Relaxed structures from a DFT study of an adlayer of CHC on Hf/N-terminated HfN(100)

They can include metastable forms and reference structures, such as a clean host or a free molecule. Learned potentials proposed many of the starting structures, and made any amorphous part.

A slab (24 C, 12 H, 40 Hf and 40 N atoms), relaxed in rev-vdW-DF2 with the first 40 atoms held:
116
Lattice="10.1277 0 0 0 10.1277 0 0 0 25" pbc="T T F"
N 0.01 0 6
Hf 5.074 0 6
N 3.048 1.013 6
Hf 8.112 1.013 6
Hf 1.023 2.026 6
N 6.087 2.026 6
Hf 4.061 3.038 6
N 9.125 3.038 6
N 2.035 4.051 6
Hf 7.099 4.051 6
Hf 0.01 5.064 6
N 5.074 5.064 6
Hf 3.048 6.077 6
N 8.112 6.077 6
N 1.023 7.089 6
Hf 6.087 7.089 6
N 4.061 8.102 6
Hf 9.125 8.102 6
Hf 2.035 9.115 6
N 7.099 9.115 6
Hf 0.01 0 8.265
N 5.074 0 8.265
Hf 3.048 1.013 8.265
N 8.112 1.013 8.265
N 1.023 2.026 8.265
Hf 6.087 2.026 8.265
N 4.061 3.038 8.265
Hf 9.125 3.038 8.265
Hf 2.035 4.051 8.265
N 7.099 4.051 8.265
N 0.01 5.064 8.265
Hf 5.074 5.064 8.265
N 3.048 6.077 8.265
Hf 8.112 6.077 8.265
Hf 1.023 7.089 8.265
N 6.087 7.089 8.265
Hf 4.061 8.102 8.265
N 9.125 8.102 8.265
N 2.035 9.115 8.265
Hf 7.099 9.115 8.265
N 0.013 0.005 10.529
Hf 1.036 2.02 10.531
Hf 0.014 5.064 10.503
Hf 6.079 7.092 10.539
Hf 9.138 8.099 10.502
Hf 5.077 0.012 10.585
N 3.056 1.005 10.553
Hf 8.135 0.993 10.584
N 6.107 2.005 10.61
Hf 4.075 3.02 10.581
N 9.113 3.036 10.636
Hf 7.076 4.03 10.55
N 2.062 4.062 10.62
N 5.064 5.067 10.633
Hf 3.036 6.092 10.565
N 8.09 6.056 10.586
N 1.026 7.094 10.567
Hf 2.009 9.143 10.62
N 7.102 9.111 10.602
N 4.044 8.125 10.672
N 1.127 2.107 12.614
N 0.003 5.068 12.59
N 9.098 7.985 12.576
N 8.192 0.956 12.737
N 4.155 3.034 12.69
N 7.029 3.986 12.69
N 3.018 6.16 12.718
N 6.041 7.116 12.682
N 5.167 10.116 12.715
N 1.927 9.123 12.756
Hf 9.078 3.097 13.109
Hf 2.124 4.042 13.132
Hf 4.042 8.122 13.054
Hf 7.167 9.048 13.086
Hf 5.041 5.075 13.165
Hf 7.964 6.016 13.154
Hf 0.954 7.09 13.24
Hf 6.144 1.992 13.278
Hf 0.033 0.058 13.48
Hf 3.202 0.978 13.474
C 0.781 2.155 14.036
C 0.331 4.91 14.031
C 9.25 8.344 14.027
C 1.904 2.231 14.827
C 9.296 5.166 14.752
C 8.493 7.437 14.764
C 7.627 2.446 14.917
C 3.633 4.668 14.866
C 4.637 1.773 14.997
C 6.515 5.365 15.008
C 3.511 9.198 15.028
C 6.793 9.596 15.18
C 4.797 7.207 15.319
C 5.67 6.254 15.433
C 1.374 7.208 15.411
C 2.888 0.164 15.49
H 6.957 4.526 15.54
C 0.014 0.072 15.682
C 8.596 2.624 15.661
C 2.692 4.625 15.662
C 5.263 2.444 15.824
H 9.327 5.143 15.845
H 1.823 2.339 15.907
H 8.481 7.537 15.851
C 4.073 8.202 15.874
H 9.383 2.629 16.391
H 1.936 4.693 16.419
C 6.765 9.763 16.395
H 2.682 0.4 16.536
C 1.31 7.228 16.637
H 5.715 2.946 16.657
C 10.068 0.057 16.909
H 3.916 8.253 16.963
H 6.721 9.943 17.451
H 1.285 7.314 17.706
H 9.994 0.005 17.977

A slab (40 Hf and 40 N atoms), relaxed in rev-vdW-DF2 with the first 40 atoms held:
80
Lattice="10.1277 0 0 0 10.1277 0 0 0 25" pbc="T T F"
N 0.01 0 6
Hf 5.074 0 6
N 3.048 1.013 6
Hf 8.112 1.013 6
Hf 1.023 2.026 6
N 6.087 2.026 6
Hf 4.061 3.038 6
N 9.125 3.038 6
N 2.035 4.051 6
Hf 7.099 4.051 6
Hf 0.01 5.064 6
N 5.074 5.064 6
Hf 3.048 6.077 6
N 8.112 6.077 6
N 1.023 7.089 6
Hf 6.087 7.089 6
N 4.061 8.102 6
Hf 9.125 8.102 6
Hf 2.035 9.115 6
N 7.099 9.115 6
Hf 0.01 0 8.265
N 5.074 0 8.265
Hf 3.048 1.013 8.265
N 8.112 1.013 8.265
N 1.023 2.026 8.265
Hf 6.087 2.026 8.265
N 4.061 3.038 8.265
Hf 9.125 3.038 8.265
Hf 2.035 4.051 8.265
N 7.099 4.051 8.265
N 0.01 5.064 8.265
Hf 5.074 5.064 8.265
N 3.048 6.077 8.265
Hf 8.112 6.077 8.265
Hf 1.023 7.089 8.265
N 6.087 7.089 8.265
Hf 4.061 8.102 8.265
N 9.125 8.102 8.265
N 2.035 9.115 8.265
Hf 7.099 9.115 8.265
Hf 5.074 0.001 10.531
Hf 8.112 1.012 10.532
Hf 1.023 2.026 10.531
Hf 4.061 3.039 10.531
Hf 7.099 4.05 10.531
Hf 0.01 5.064 10.53
Hf 3.048 6.077 10.53
Hf 6.087 7.09 10.531
Hf 9.125 8.101 10.531
Hf 2.035 9.115 10.531
N 0.01 0 10.553
N 3.048 1.013 10.553
N 6.087 2.026 10.553
N 9.125 3.038 10.554
N 2.035 4.051 10.556
N 5.074 5.064 10.554
N 8.112 6.076 10.553
N 1.023 7.09 10.555
N 4.061 8.102 10.553
N 7.099 9.115 10.552
Hf 3.049 1.014 12.712
Hf 6.087 2.025 12.712
Hf 9.125 3.037 12.712
Hf 2.035 4.052 12.713
Hf 5.074 5.064 12.712
Hf 8.112 6.076 12.712
Hf 1.022 7.09 12.713
Hf 4.062 8.103 12.712
Hf 7.099 9.114 12.712
Hf 0.01 10.127 12.712
N 0.009 5.064 12.849
N 3.049 6.078 12.849
N 5.074 0.001 12.854
N 8.113 1.012 12.854
N 1.023 2.025 12.85
N 4.061 3.039 12.851
N 7.1 4.051 12.852
N 6.086 7.089 12.852
N 9.124 8.101 12.853
N 2.036 9.116 12.851
